Relaxed structures: Fm-3m LaN(100) on Cmcm Ta3N5(110)

4 cells of LaN(100) on 1 of Ta3N5(110), with [001] along [1-10]; the film is strained by +3.5% and −2.9% in the plane and +0.3% along its normal. The learned potential PET-MAD placed the film on the substrate, for up to three pairs of terminations. DFT then relaxed up to 6 Å on each side of the interface, with the rest of the substrate held and the rest of the film rigid, and the same atoms of each slab alone.

The strained slab of Fm-3m LaN(100) alone (36 La and 36 N atoms), relaxed in r2SCAN+rVV10:
72
Lattice="5.4743 0 0 0 10.272 0 0 0 34.56" pbc="T T F"
La 1.113 2.559 6.75
La 3.851 5.127 6.75
La 1.113 7.695 6.75
La 3.851 10.263 6.75
N 4.178 2.558 6.9
N 1.441 5.126 6.9
N 4.178 7.694 6.9
N 1.441 10.262 6.9
N 1.27 2.559 9.229
N 4.008 5.127 9.229
N 1.27 7.695 9.229
N 4.008 10.263 9.228
La 3.85 2.559 9.306
La 1.113 5.127 9.306
La 3.85 7.695 9.306
La 1.113 10.263 9.306
La 1.188 2.559 11.977
N 3.925 2.559 11.977
N 1.188 5.127 11.977
La 3.925 5.127 11.977
La 1.188 7.695 11.977
N 3.925 7.695 11.977
N 1.188 10.263 11.977
La 3.925 10.263 11.977
N 1.188 2.559 14.629
La 3.925 2.559 14.629
La 1.188 5.127 14.629
N 3.925 5.127 14.629
N 1.188 7.695 14.629
La 3.925 7.695 14.629
La 1.188 10.263 14.629
N 3.925 10.263 14.629
La 1.188 2.559 17.282
N 3.925 2.559 17.282
N 1.188 5.127 17.282
La 3.925 5.127 17.282
La 1.188 7.695 17.282
N 3.925 7.695 17.282
N 1.188 10.263 17.282
La 3.925 10.263 17.282
N 1.188 2.559 19.935
La 3.925 2.559 19.935
La 1.188 5.127 19.935
N 3.925 5.127 19.935
N 1.188 7.695 19.935
La 3.925 7.695 19.935
La 1.188 10.263 19.935
N 3.925 10.263 19.935
La 1.188 2.559 22.587
N 3.925 2.559 22.587
N 1.188 5.127 22.587
La 3.925 5.127 22.587
La 1.188 7.695 22.587
N 3.925 7.695 22.587
N 1.188 10.263 22.587
La 3.925 10.263 22.587
La 3.934 2.56 25.175
La 1.197 5.128 25.175
La 3.934 7.696 25.175
La 1.197 10.264 25.175
N 1.174 2.56 25.259
N 3.911 5.128 25.259
N 1.174 7.696 25.259
N 3.911 10.264 25.259
N 3.929 2.553 27.609
N 1.192 5.121 27.609
N 3.929 7.689 27.609
N 1.192 10.257 27.609
La 1.187 2.558 27.705
La 3.924 5.126 27.705
La 1.187 7.694 27.705
La 3.924 10.262 27.705
